Relaxed structures from a DFT study of Ti on Si's site at the C core of the basal 90° Shockley partial in SiC (P63mc)

They can include metastable forms and reference structures, such as a clean host or a free molecule. Learned potentials proposed many of the starting structures, and made any amorphous part.

The defect in the dipole's cell (C448Si447Ti, charge -2), relaxed in r2SCAN:
896
Lattice="19.5527 -20.1928 -1.5565 17.7566 20.1928 1.5522 0 0 12.3107" pbc="T T T"
C 17.573 -17.966 -0.023
Si 19.367 -17.343 -0.021
C 19.45 -15.448 -0.019
Si 15.937 -14.798 -0.017
Si 21.241 -14.823 -0.02
C 15.969 -12.909 -0.015
C 21.281 -12.918 -0.017
Si 14.205 -12.279 -0.014
Si 19.511 -12.288 -0.016
Si 24.85 -12.306 -0.019
C 14.206 -10.41 -0.013
C 19.521 -10.396 -0.013
C 24.864 -10.392 -0.014
Si 12.431 -9.797 -0.014
Si 17.743 -9.767 -0.011
Si 23.083 -9.753 -0.013
Si 28.432 -9.76 -0.014
C 12.419 -7.931 -0.019
C 17.724 -7.876 -0.008
C 23.077 -7.841 -0.009
C 28.443 -7.828 -0.008
Si 8.886 -7.339 -0.027
Si 14.176 -7.291 -0.01
Si 19.491 -7.241 -0.008
Si 24.859 -7.196 -0.008
Si 30.236 -7.206 -0.017
C 8.895 -5.492 -0.05
C 14.143 -5.423 -0.007
C 19.441 -5.352 -0.005
C 24.831 -5.283 -0.003
C 30.262 -5.288 -0.023
Si 10.66 -4.894 -0.017
Si 5.422 -4.787 -0.025
Si 15.879 -4.751 -0.003
Si 21.203 -4.705 -0.007
Si 32.084 -4.69 -0.015
Si 26.62 -4.617 0.031
C 10.689 -3.082 -0.014
C 5.499 -2.912 -0.027
C 15.787 -2.864 0.003
C 21.091 -2.81 -0.009
C 32.164 -2.784 -0.023
Si 13.995 -2.258 0.01
Si 3.793 -2.222 -0.016
Si 19.268 -2.198 -0.001
Si 24.642 -2.114 0.012
Si 30.376 -2.109 -0.033
C 13.785 -0.375 0.026
C 3.954 -0.329 -0.015
C 19.06 -0.313 0.002
C 36.003 -0.304 -0.017
C 26.565 -2.683 0.09
Si 11.931 0.187 0.086
Si 27.166 0.537 0.37
Ti 8.953 0.116 1.312
C 8.139 -2.933 1.41
Si 25.076 0.536 1.404
C 20.224 -17.977 1.52
Si 22.038 -17.361 1.521
C 22.113 -15.461 1.521
C 16.802 -15.434 1.52
Si 18.582 -14.809 1.519
Si 23.917 -14.847 1.519
C 13.324 -12.887 1.526
C 18.621 -12.913 1.522
C 23.95 -12.931 1.522
Si 16.856 -12.284 1.523
Si 22.177 -12.293 1.522
C 11.549 -10.417 1.527
C 16.861 -10.402 1.526
C 22.19 -10.39 1.525
C 27.538 -10.402 1.525
Si 9.772 -9.806 1.525
Si 15.085 -9.781 1.527
Si 20.408 -9.761 1.527
Si 25.76 -9.751 1.525
C 9.769 -7.947 1.514
C 15.068 -7.902 1.529
C 20.393 -7.861 1.53
C 25.763 -7.827 1.53
Si 11.538 -7.337 1.526
Si 16.825 -7.258 1.531
Si 22.168 -7.224 1.53
Si 27.55 -7.187 1.535
C 11.527 -5.492 1.529
C 6.283 -5.426 1.51
C 16.779 -5.376 1.536
C 22.121 -5.329 1.532
C 27.558 -5.266 1.546
Si 8.06 -4.812 1.473
Si 13.255 -4.8 1.533
Si 18.528 -4.726 1.534
Si 23.893 -4.674 1.534
Si 29.386 -4.656 1.531
C 2.898 -2.859 1.526
C 13.199 -2.929 1.544
C 18.418 -2.835 1.538
C 23.778 -2.78 1.536
C 29.455 -2.759 1.53
Si 11.423 -2.334 1.53
Si 6.425 -2.242 1.482
Si 16.609 -2.219 1.547
Si 21.939 -2.174 1.535
Si 33.119 -2.174 1.52
C 6.601 -0.412 1.48
C 1.335 -0.312 1.536
C 21.693 -0.292 1.532
C 33.356 -0.282 1.493
Si 3.152 0.304 1.536
Si 19.89 0.327 1.544
Si 35.159 0.335 1.514
Si 29.924 0.393 1.52
C 3.341 2.201 1.533
C 8.856 2.197 1.491
C 19.721 2.22 1.545
Si 10.685 2.71 1.54
Si 5.173 2.802 1.527
Si 21.462 2.866 1.541
Si 31.855 2.892 1.538
C 10.667 4.646 1.543
C 5.238 4.71 1.531
C 16.058 4.706 1.547
C 21.392 4.75 1.546
C 31.917 4.777 1.538
Si 7.049 5.313 1.522
Si 12.447 5.296 1.546
Si 17.826 5.351 1.545
Si 28.422 5.456 1.546
C 7.072 7.24 1.533
C 12.436 7.219 1.545
C 17.793 7.249 1.544
C 23.116 7.284 1.547
C 28.423 7.318 1.541
Si 10.649 7.849 1.542
Si 16.006 7.864 1.545
Si 21.339 7.891 1.545
Si 26.648 7.917 1.548
C 10.656 9.773 1.544
C 16.006 9.762 1.544
C 21.33 9.769 1.542
C 26.643 9.774 1.54
Si 14.228 10.399 1.544
Si 19.56 10.4 1.542
Si 24.869 10.391 1.54
C 14.253 12.308 1.545
C 19.577 12.291 1.54
C 24.87 12.256 1.534
Si 16.044 12.93 1.543
Si 21.355 12.911 1.537
C 16.099 14.824 1.543
C 21.398 14.789 1.535
Si 17.899 15.453 1.541
C 18.007 17.349 1.542
Si 16.26 17.995 1.542
Si 27.662 -2.093 1.605
C 11.168 -0.517 1.556
C 16.39 -0.336 1.563
Si 14.543 0.265 1.59
C 14.366 2.165 1.56
C 30.079 2.286 1.554
C 24.907 2.387 1.551
Si 16.133 2.81 1.552
Si 26.658 2.991 1.6
C 26.661 4.845 1.572
Si 23.142 5.406 1.551
C 28.154 -0.24 1.735
Si 8.889 -7.329 3.047
C 8.896 -5.474 3.029
C 5.54 -2.893 3.043
Si 8.945 -2.356 3.008
Si 24.683 -2.118 3.044
C 8.933 -0.571 3
C 24.41 -0.236 3.001
C 30.817 -0.25 3.01
Si 5.86 0.251 3.03
Si 32.561 0.359 3.045
Si 7.915 2.751 3.02
C 17.568 -17.964 3.056
Si 19.363 -17.34 3.056
C 19.447 -15.446 3.058
Si 15.947 -14.784 3.06
Si 21.238 -14.821 3.057
C 15.975 -12.901 3.063
C 21.279 -12.916 3.06
Si 14.207 -12.281 3.066
Si 19.509 -12.287 3.062
Si 24.851 -12.304 3.06
C 14.208 -10.412 3.067
C 19.52 -10.395 3.065
C 24.864 -10.39 3.064
Si 12.433 -9.801 3.066
Si 17.741 -9.768 3.066
Si 23.084 -9.752 3.065
Si 28.433 -9.758 3.067
C 12.424 -7.939 3.064
C 17.722 -7.877 3.07
C 23.077 -7.841 3.068
C 28.443 -7.827 3.074
Si 14.177 -7.29 3.068
Si 19.489 -7.241 3.069
Si 24.859 -7.197 3.068
Si 30.236 -7.206 3.075
C 14.143 -5.42 3.073
C 19.439 -5.353 3.073
C 24.834 -5.286 3.069
C 30.264 -5.288 3.082
Si 10.656 -4.862 3.062
Si 5.439 -4.774 3.05
Si 15.877 -4.749 3.076
Si 21.2 -4.707 3.071
Si 32.091 -4.698 3.07
Si 26.623 -4.619 3.075
C 10.663 -3.019 3.082
C 15.779 -2.86 3.085
C 21.083 -2.815 3.072
C 32.183 -2.803 3.072
C 26.573 -2.687 3.077
Si 13.977 -2.253 3.091
Si 3.82 -2.222 3.057
Si 19.263 -2.199 3.077
Si 30.414 -2.113 3.066
C 13.685 -0.38 3.148
C 4.006 -0.33 3.072
C 19.046 -0.316 3.076
C 35.996 -0.301 3.064
Si 0.503 0.323 3.077
Si 17.237 0.305 3.089
Si 22.551 0.361 3.05
C 11.621 2.088 3.1
C 6.061 2.161 3.056
C 17.063 2.201 3.087
C 22.351 2.248 3.082
C 32.706 2.253 3.07
C 27.522 2.376 3.146
Si 13.416 2.749 3.096
Si 18.814 2.841 3.081
Si 24.066 2.931 3.101
Si 34.482 2.869 3.067
Si 29.273 2.997 3.089
C 7.935 4.677 3.062
C 13.36 4.665 3.087
C 18.735 4.729 3.082
C 24.026 4.801 3.1
C 29.296 4.848 3.08
Si 9.747 5.276 3.077
Si 15.14 5.321 3.086
Si 20.493 5.374 3.083
Si 25.778 5.446 3.106
Si 31.067 5.434 3.077
C 9.754 7.213 3.082
C 15.115 7.232 3.084
C 20.46 7.264 3.082
C 25.767 7.31 3.09
Si 7.974 7.865 3.076
Si 13.326 7.853 3.084
Si 18.679 7.879 3.082
Si 23.992 7.908 3.085
Si 29.308 7.916 3.081
C 13.33 9.765 3.084
C 18.673 9.767 3.081
C 23.985 9.773 3.079
Si 11.552 10.417 3.083
Si 16.899 10.399 3.081
Si 22.216 10.403 3.079
C 11.57 12.344 3.085
C 16.923 12.298 3.081
C 22.228 12.284 3.075
Si 13.369 12.95 3.082
Si 18.706 12.925 3.079
Si 24.006 12.896 3.071
C 18.762 14.813 3.079
C 13.414 14.851 3.081
Si 20.553 15.443 3.075
Si 15.227 15.467 3.081
C 15.329 17.365 3.08
Si 18.921 17.985 3.082
Si 11.709 0.161 3.165
Si 27.873 0.564 3.441
C 8.095 -3.014 4.543
Si 8.428 0.23 4.472
Si 29.967 0.539 4.468
C 20.222 -17.975 4.591
Si 22.033 -17.357 4.592
C 22.111 -15.458 4.594
C 16.799 -15.436 4.598
Si 18.58 -14.809 4.598
Si 23.914 -14.844 4.592
C 13.321 -12.894 4.605
C 18.62 -12.913 4.601
C 23.948 -12.929 4.597
Si 16.855 -12.283 4.603
Si 22.176 -12.292 4.599
C 11.55 -10.417 4.605
C 16.86 -10.401 4.606
C 22.189 -10.39 4.603
C 27.538 -10.402 4.603
Si 9.773 -9.808 4.599
Si 15.085 -9.779 4.606
Si 20.409 -9.76 4.604
Si 25.76 -9.749 4.603
C 9.77 -7.949 4.587
C 15.067 -7.899 4.609
C 20.395 -7.859 4.607
C 25.762 -7.825 4.608
Si 11.537 -7.335 4.6
Si 16.825 -7.258 4.609
Si 22.17 -7.221 4.607
Si 27.546 -7.177 4.613
C 11.526 -5.485 4.603
C 6.271 -5.449 4.589
C 16.778 -5.376 4.614
C 22.128 -5.323 4.609
C 27.536 -5.241 4.625
Si 8.043 -4.859 4.574
Si 13.258 -4.805 4.614
Si 18.528 -4.727 4.613
Si 23.905 -4.667 4.607
Si 29.341 -4.605 4.607
C 2.906 -2.855 4.598
C 13.204 -2.929 4.634
C 18.417 -2.835 4.617
C 23.812 -2.764 4.599
C 29.337 -2.63 4.602
Si 6.424 -2.27 4.587
Si 16.612 -2.219 4.622
Si 21.951 -2.171 4.603
Si 33.13 -2.175 4.602
C 6.624 -0.375 4.639
C 1.365 -0.312 4.617
C 16.405 -0.335 4.629
C 21.694 -0.292 4.581
C 33.357 -0.283 4.599
Si 3.201 0.302 4.626
Si 14.577 0.273 4.639
Si 19.889 0.327 4.603
Si 35.157 0.337 4.605
Si 25.116 0.388 4.6
C 8.786 2.114 4.566
C 3.361 2.197 4.619
C 14.385 2.171 4.63
C 19.716 2.22 4.619
C 24.954 2.285 4.632
C 30.136 2.389 4.617
Si 10.666 2.674 4.62
Si 5.2 2.784 4.612
Si 16.145 2.816 4.624
Si 21.456 2.866 4.618
Si 31.887 2.934 4.611
C 10.649 4.621 4.623
C 5.247 4.699 4.615
C 16.064 4.709 4.623
C 21.389 4.752 4.621
C 26.659 4.832 4.648
C 31.937 4.806 4.614
Si 7.054 5.312 4.606
Si 12.442 5.287 4.623
Si 17.83 5.353 4.621
Si 23.135 5.419 4.627
Si 28.422 5.446 4.629
C 7.073 7.24 4.616
C 12.432 7.214 4.622
C 17.796 7.251 4.621
C 23.112 7.292 4.623
C 28.423 7.312 4.622
Si 10.649 7.853 4.619
Si 16.008 7.866 4.62
Si 21.337 7.895 4.62
Si 26.649 7.916 4.626
C 10.657 9.775 4.621
C 16.006 9.764 4.62
C 21.329 9.773 4.617
C 26.643 9.773 4.617
Si 14.229 10.402 4.62
Si 19.56 10.403 4.618
Si 24.87 10.393 4.616
C 14.253 12.311 4.621
C 19.58 12.294 4.617
C 24.873 12.261 4.609
Si 16.045 12.931 4.619
Si 21.36 12.916 4.614
C 16.1 14.826 4.619
C 21.409 14.798 4.611
Si 17.9 15.456 4.617
C 18.007 17.352 4.619
Si 16.258 17.996 4.619
Si 11.431 -2.385 4.653
Si 27.38 -2.064 4.672
Si 26.664 2.973 4.674
C 26.892 -0.232 4.798
C 11.025 -0.56 4.896
C 9.502 -0.549 5.705
Si 8.988 -2.381 6.033
C 17.57 -17.965 6.129
Si 19.362 -17.341 6.13
C 19.447 -15.446 6.134
Si 15.936 -14.798 6.138
Si 21.237 -14.819 6.133
C 15.969 -12.909 6.14
C 21.279 -12.916 6.137
Si 14.205 -12.28 6.142
Si 19.51 -12.287 6.139
Si 24.849 -12.303 6.135
C 14.206 -10.41 6.143
C 19.52 -10.395 6.142
C 24.864 -10.39 6.141
Si 12.431 -9.798 6.145
Si 17.742 -9.767 6.144
Si 23.083 -9.752 6.142
Si 28.433 -9.758 6.142
C 12.419 -7.931 6.145
C 17.724 -7.876 6.147
C 23.077 -7.841 6.146
C 28.443 -7.827 6.147
Si 8.889 -7.353 6.126
Si 14.175 -7.288 6.149
Si 19.491 -7.24 6.147
Si 24.859 -7.195 6.147
Si 30.236 -7.205 6.138
C 8.9 -5.513 6.109
C 19.442 -5.352 6.149
C 30.262 -5.287 6.133
Si 5.425 -4.796 6.124
Si 21.204 -4.705 6.148
Si 32.084 -4.69 6.139
C 5.508 -2.913 6.116
C 21.091 -2.81 6.145
C 32.163 -2.784 6.132
Si 3.807 -2.229 6.143
Si 30.375 -2.109 6.122
C 24.232 -0.26 6.104
C 36.008 -0.303 6.134
C 30.637 -0.217 6.074
Si 0.502 0.324 6.144
Si 22.487 0.351 6.13
Si 32.492 0.37 6.116
C 32.692 2.255 6.148
Si 7.95 2.739 6.128
Si 34.476 2.867 6.147
C 7.948 4.664 6.147
Si 23.999 12.881 6.148
Si 20.556 15.444 6.15
C 14.141 -5.416 6.157
C 24.831 -5.283 6.152
Si 10.655 -4.896 6.15
Si 15.88 -4.751 6.155
Si 26.62 -4.617 6.186
C 10.668 -3.072 6.176
C 15.787 -2.862 6.166
C 26.565 -2.682 6.246
Si 13.998 -2.258 6.173
Si 19.269 -2.198 6.152
Si 24.642 -2.114 6.167
C 13.796 -0.372 6.198
C 4.051 -0.337 6.194
C 19.06 -0.313 6.154
Si 5.933 0.249 6.228
Si 17.239 0.308 6.168
C 11.685 2.116 6.163
C 6.09 2.153 6.174
C 17.063 2.202 6.166
C 22.342 2.247 6.153
C 27.51 2.353 6.225
Si 13.455 2.784 6.164
Si 18.816 2.839 6.161
Si 24.06 2.935 6.154
Si 29.264 2.945 6.172
C 13.377 4.685 6.163
C 18.736 4.729 6.161
C 24.024 4.803 6.158
C 29.289 4.817 6.166
Si 9.754 5.282 6.157
Si 15.151 5.333 6.161
Si 20.494 5.374 6.161
Si 25.778 5.443 6.18
Si 31.06 5.422 6.156
C 9.755 7.216 6.159
C 15.121 7.238 6.16
C 20.461 7.264 6.159
C 25.767 7.309 6.167
Si 7.974 7.869 6.154
Si 13.33 7.856 6.159
Si 18.68 7.879 6.159
Si 23.992 7.907 6.162
Si 29.308 7.917 6.159
C 13.333 9.765 6.159
C 18.673 9.768 6.157
C 23.984 9.772 6.155
Si 11.555 10.413 6.16
Si 16.899 10.399 6.158
Si 22.214 10.399 6.156
C 11.576 12.333 6.163
C 16.923 12.299 6.158
C 22.223 12.277 6.153
Si 13.372 12.947 6.162
Si 18.707 12.925 6.156
C 13.42 14.848 6.163
C 18.763 14.814 6.154
Si 15.23 15.466 6.159
C 15.335 17.364 6.159
Si 18.928 17.986 6.156
Si 11.994 0.214 6.255
Si 27.166 0.537 6.525
Si 9.44 0.203 7.441
Si 8.039 -4.873 7.628
C 8.081 -3.032 7.557
C 33.353 -0.282 7.645
Si 25.076 0.536 7.559
C 8.968 2.107 7.609
C 20.215 -17.976 7.668
Si 22.026 -17.355 7.668
C 22.108 -15.456 7.671
C 16.802 -15.435 7.675
Si 18.581 -14.809 7.674
Si 23.91 -14.841 7.668
C 13.324 -12.888 7.681
C 18.621 -12.913 7.677
C 23.947 -12.927 7.673
Si 16.856 -12.284 7.679
Si 22.175 -12.291 7.676
C 11.549 -10.419 7.683
C 16.861 -10.402 7.681
C 22.189 -10.389 7.68
C 27.539 -10.401 7.68
Si 9.774 -9.81 7.681
Si 15.085 -9.781 7.683
Si 20.408 -9.76 7.682
Si 25.76 -9.751 7.681
C 9.77 -7.951 7.672
C 15.069 -7.902 7.684
C 20.393 -7.861 7.685
C 25.763 -7.827 7.685
Si 11.535 -7.331 7.688
Si 16.827 -7.259 7.686
Si 22.168 -7.223 7.685
Si 27.55 -7.186 7.69
C 6.262 -5.454 7.666
C 11.52 -5.476 7.697
C 16.782 -5.376 7.691
C 22.122 -5.329 7.687
C 27.558 -5.265 7.702
Si 13.249 -4.792 7.695
Si 18.532 -4.727 7.69
Si 23.894 -4.674 7.689
Si 29.386 -4.656 7.686
C 2.892 -2.866 7.675
C 13.183 -2.905 7.712
C 18.424 -2.835 7.693
C 23.778 -2.78 7.691
C 29.455 -2.758 7.685
Si 6.384 -2.352 7.668
Si 11.408 -2.316 7.708
Si 16.62 -2.218 7.702
Si 21.94 -2.174 7.689
Si 33.118 -2.175 7.674
C 1.335 -0.314 7.683
C 16.406 -0.334 7.718
C 21.694 -0.292 7.687
Si 3.149 0.307 7.69
Si 14.582 0.28 7.747
Si 19.892 0.328 7.697
Si 35.155 0.336 7.663
Si 29.923 0.393 7.675
C 3.341 2.202 7.687
C 14.381 2.175 7.716
C 19.721 2.221 7.7
C 30.079 2.286 7.71
C 24.906 2.387 7.706
Si 5.175 2.801 7.685
Si 10.752 2.753 7.696
Si 16.146 2.818 7.707
Si 21.462 2.866 7.696
Si 31.854 2.892 7.693
C 5.239 4.708 7.686
C 10.685 4.663 7.699
C 16.064 4.712 7.702
C 21.392 4.751 7.701
C 26.661 4.845 7.728
C 31.917 4.776 7.694
Si 7.05 5.316 7.676
Si 12.464 5.311 7.703
Si 17.831 5.354 7.7
Si 23.142 5.406 7.706
Si 28.422 5.456 7.701
C 7.071 7.242 7.689
C 12.441 7.227 7.7
C 17.796 7.251 7.698
C 23.116 7.284 7.701
C 28.423 7.318 7.697
Si 10.651 7.852 7.699
Si 16.009 7.868 7.699
Si 21.339 7.891 7.698
Si 26.648 7.916 7.703
C 10.657 9.775 7.7
C 16.007 9.764 7.698
C 21.33 9.768 7.695
C 26.643 9.774 7.695
Si 14.229 10.4 7.699
Si 19.559 10.4 7.696
Si 24.868 10.388 7.694
C 14.254 12.309 7.7
C 19.577 12.29 7.695
C 24.869 12.253 7.687
Si 16.044 12.93 7.697
Si 21.355 12.909 7.691
C 16.1 14.824 7.697
C 21.399 14.788 7.688
Si 17.9 15.453 7.693
C 18.009 17.349 7.693
Si 16.261 17.995 7.694
Si 27.662 -2.093 7.761
C 11.197 -0.425 7.799
Si 26.658 2.991 7.756
C 6.739 -0.512 7.86
C 28.153 -0.239 7.89
C 8.243 -0.519 8.622
Si 8.809 -2.336 9.109
C 17.568 -17.966 9.211
Si 19.361 -17.342 9.21
C 19.446 -15.447 9.213
Si 15.947 -14.785 9.216
Si 21.237 -14.82 9.212
C 15.976 -12.901 9.219
C 21.279 -12.916 9.215
Si 14.207 -12.281 9.221
Si 19.51 -12.288 9.217
Si 24.851 -12.306 9.212
C 14.208 -10.412 9.222
C 19.52 -10.396 9.221
C 24.865 -10.392 9.218
Si 12.433 -9.801 9.221
Si 17.742 -9.769 9.222
Si 23.084 -9.753 9.22
Si 28.432 -9.759 9.222
C 12.425 -7.939 9.219
C 17.724 -7.878 9.225
C 23.077 -7.841 9.223
C 28.443 -7.827 9.23
Si 8.887 -7.34 9.206
Si 14.178 -7.29 9.221
Si 19.491 -7.242 9.225
Si 24.859 -7.197 9.224
Si 30.236 -7.206 9.231
C 8.884 -5.49 9.187
C 14.146 -5.419 9.224
C 19.441 -5.353 9.228
C 24.834 -5.286 9.225
C 30.264 -5.288 9.237
Si 5.416 -4.81 9.214
Si 10.622 -4.834 9.215
Si 15.882 -4.75 9.23
Si 21.202 -4.707 9.227
Si 32.091 -4.698 9.225
Si 26.623 -4.619 9.231
C 10.578 -2.951 9.226
C 5.494 -2.936 9.212
C 15.79 -2.86 9.237
C 21.086 -2.815 9.228
C 32.183 -2.803 9.227
C 26.573 -2.687 9.233
Si 3.787 -2.241 9.216
Si 19.268 -2.199 9.233
Si 24.683 -2.118 9.2
Si 30.414 -2.113 9.221
C 3.956 -0.343 9.229
C 19.052 -0.316 9.231
C 30.817 -0.25 9.165
C 35.984 -0.302 9.211
C 24.409 -0.236 9.156
Si 0.484 0.323 9.22
Si 17.249 0.309 9.247
Si 22.551 0.361 9.206
Si 32.561 0.359 9.199
C 6.053 2.141 9.206
C 17.067 2.203 9.244
C 22.35 2.248 9.238
C 32.705 2.253 9.225
Si 7.935 2.718 9.151
Si 18.817 2.842 9.238
Si 34.481 2.869 9.222
Si 29.273 2.997 9.245
C 7.943 4.651 9.194
C 13.373 4.679 9.244
C 18.736 4.731 9.238
C 29.296 4.848 9.235
Si 9.751 5.275 9.232
Si 15.149 5.33 9.243
Si 20.494 5.375 9.238
Si 31.067 5.433 9.233
C 9.753 7.211 9.236
C 15.119 7.238 9.239
C 20.461 7.264 9.237
C 25.767 7.31 9.246
Si 7.974 7.867 9.23
Si 13.328 7.856 9.241
Si 18.68 7.879 9.237
Si 23.992 7.906 9.24
Si 29.308 7.914 9.237
C 13.331 9.766 9.24
C 18.672 9.766 9.235
C 23.983 9.77 9.234
Si 11.552 10.418 9.239
Si 16.898 10.399 9.237
Si 22.212 10.395 9.234
C 11.57 12.344 9.24
C 16.921 12.298 9.236
C 22.22 12.273 9.231
Si 13.369 12.95 9.238
Si 18.704 12.921 9.234
Si 23.995 12.876 9.226
C 18.758 14.81 9.232
C 13.414 14.851 9.236
Si 20.548 15.435 9.228
Si 15.226 15.467 9.235
C 15.328 17.365 9.231
Si 18.916 17.982 9.232
Si 13.998 -2.253 9.251
C 13.74 -0.371 9.303
Si 5.762 0.241 9.256
C 11.664 2.113 9.265
C 27.522 2.375 9.302
Si 13.445 2.774 9.26
Si 24.065 2.931 9.256
C 24.026 4.801 9.256
Si 25.778 5.445 9.261
Si 11.867 0.2 9.373
Si 27.873 0.563 9.597
Si 8.332 0.188 10.442
Si 29.968 0.538 10.623
C 20.221 -17.977 10.748
Si 22.031 -17.358 10.747
C 22.111 -15.458 10.749
Si 23.914 -14.843 10.746
C 9.768 -7.947 10.747
Si 11.534 -7.329 10.747
C 6.255 -5.467 10.749
C 11.521 -5.475 10.74
Si 8.019 -4.87 10.719
C 8.039 -3.031 10.669
C 21.695 -0.292 10.737
C 8.772 2.081 10.689
Si 7.052 5.303 10.748
C 16.801 -15.437 10.755
Si 18.582 -14.811 10.754
C 13.32 -12.894 10.76
C 18.621 -12.914 10.757
C 23.949 -12.929 10.751
Si 16.856 -12.284 10.759
Si 22.176 -12.292 10.754
C 11.549 -10.417 10.759
C 16.861 -10.402 10.761
C 22.19 -10.39 10.758
C 27.537 -10.405 10.757
Si 9.773 -9.807 10.757
Si 15.086 -9.78 10.76
Si 20.409 -9.76 10.76
Si 25.76 -9.751 10.759
C 15.069 -7.901 10.761
C 20.395 -7.859 10.763
C 25.762 -7.826 10.763
Si 16.827 -7.259 10.764
Si 22.171 -7.221 10.763
Si 27.545 -7.177 10.769
C 16.781 -5.377 10.768
C 22.129 -5.324 10.765
C 27.536 -5.242 10.78
Si 13.26 -4.808 10.763
Si 18.53 -4.727 10.768
Si 23.905 -4.667 10.763
Si 29.341 -4.605 10.763
C 2.887 -2.864 10.756
C 13.21 -2.939 10.77
C 18.422 -2.836 10.771
C 23.812 -2.764 10.755
C 29.338 -2.63 10.757
Si 11.443 -2.374 10.78
Si 6.374 -2.292 10.753
Si 16.619 -2.219 10.778
Si 21.951 -2.172 10.76
Si 33.13 -2.176 10.757
Si 27.38 -2.064 10.828
C 6.56 -0.4 10.792
C 1.319 -0.314 10.758
C 16.42 -0.334 10.786
C 33.356 -0.283 10.754
Si 3.128 0.306 10.768
Si 14.6 0.278 10.813
Si 19.89 0.327 10.761
Si 35.155 0.336 10.76
Si 25.116 0.387 10.755
C 3.339 2.201 10.758
C 14.39 2.175 10.793
C 19.716 2.22 10.776
C 24.954 2.285 10.788
C 30.137 2.388 10.773
Si 10.664 2.662 10.778
Si 5.177 2.799 10.756
Si 16.149 2.818 10.786
Si 21.456 2.866 10.774
Si 31.888 2.934 10.767
Si 26.664 2.972 10.829
C 10.643 4.614 10.776
C 5.239 4.707 10.756
C 16.066 4.711 10.78
C 21.389 4.752 10.777
C 26.658 4.832 10.803
C 31.937 4.805 10.77
Si 12.439 5.284 10.781
Si 17.832 5.354 10.778
Si 23.135 5.418 10.782
Si 28.422 5.445 10.784
C 7.073 7.234 10.762
C 12.43 7.212 10.777
C 17.796 7.251 10.777
C 23.112 7.292 10.779
C 28.423 7.311 10.778
Si 10.647 7.85 10.776
Si 16.009 7.866 10.778
Si 21.337 7.893 10.777
Si 26.649 7.915 10.782
C 10.656 9.774 10.776
C 16.006 9.764 10.776
C 21.327 9.768 10.773
C 26.643 9.772 10.773
Si 14.229 10.402 10.777
Si 19.557 10.399 10.774
Si 24.869 10.388 10.772
C 14.253 12.311 10.777
C 19.573 12.288 10.773
C 24.869 12.254 10.766
Si 16.043 12.93 10.775
Si 21.35 12.904 10.77
C 16.098 14.824 10.774
C 21.391 14.781 10.767
Si 17.897 15.453 10.771
C 18.002 17.349 10.77
Si 16.253 17.995 10.771
C 11.076 -0.555 10.942
C 26.892 -0.232 10.953
C 9.545 -0.667 11.452
Si 9.025 -2.368 12.091
C 30.639 -0.217 12.23
C 24.232 -0.26 12.26
Si 0.494 0.322 12.304
Si 5.8 0.262 12.328
Si 17.238 0.306 12.33
Si 22.487 0.351 12.287
Si 32.494 0.369 12.273
C 11.653 2.102 12.323
C 6.039 2.166 12.295
C 17.062 2.2 12.326
C 22.342 2.247 12.309
C 32.694 2.254 12.304
Si 7.902 2.725 12.27
Si 13.431 2.77 12.324
Si 18.815 2.838 12.319
Si 24.06 2.935 12.31
Si 29.264 2.945 12.328
Si 34.478 2.865 12.305
C 7.934 4.662 12.284
C 13.368 4.676 12.319
C 18.735 4.728 12.318
C 24.024 4.803 12.314
C 29.29 4.817 12.321
Si 9.744 5.271 12.312
Si 15.144 5.327 12.317
Si 20.494 5.373 12.317
Si 25.778 5.443 12.335
Si 31.06 5.422 12.311
C 9.752 7.21 12.313
C 15.118 7.234 12.315
C 20.461 7.263 12.316
C 25.767 7.308 12.322
Si 7.973 7.863 12.306
Si 13.327 7.851 12.316
Si 18.679 7.878 12.316
Si 23.992 7.907 12.318
Si 29.308 7.917 12.314
C 13.332 9.762 12.315
C 18.672 9.766 12.315
C 23.984 9.771 12.313
Si 11.554 10.412 12.316
Si 16.898 10.398 12.315
Si 22.211 10.394 12.312
C 11.576 12.332 12.318
C 16.92 12.297 12.314
C 22.218 12.27 12.309
Si 13.371 12.947 12.318
Si 18.704 12.922 12.312
Si 23.992 12.871 12.306
C 13.42 14.847 12.319
C 18.757 14.81 12.311
Si 20.546 15.437 12.308
Si 15.229 15.466 12.315
C 15.335 17.364 12.314
Si 18.912 17.983 12.311
C 27.511 2.353 12.381
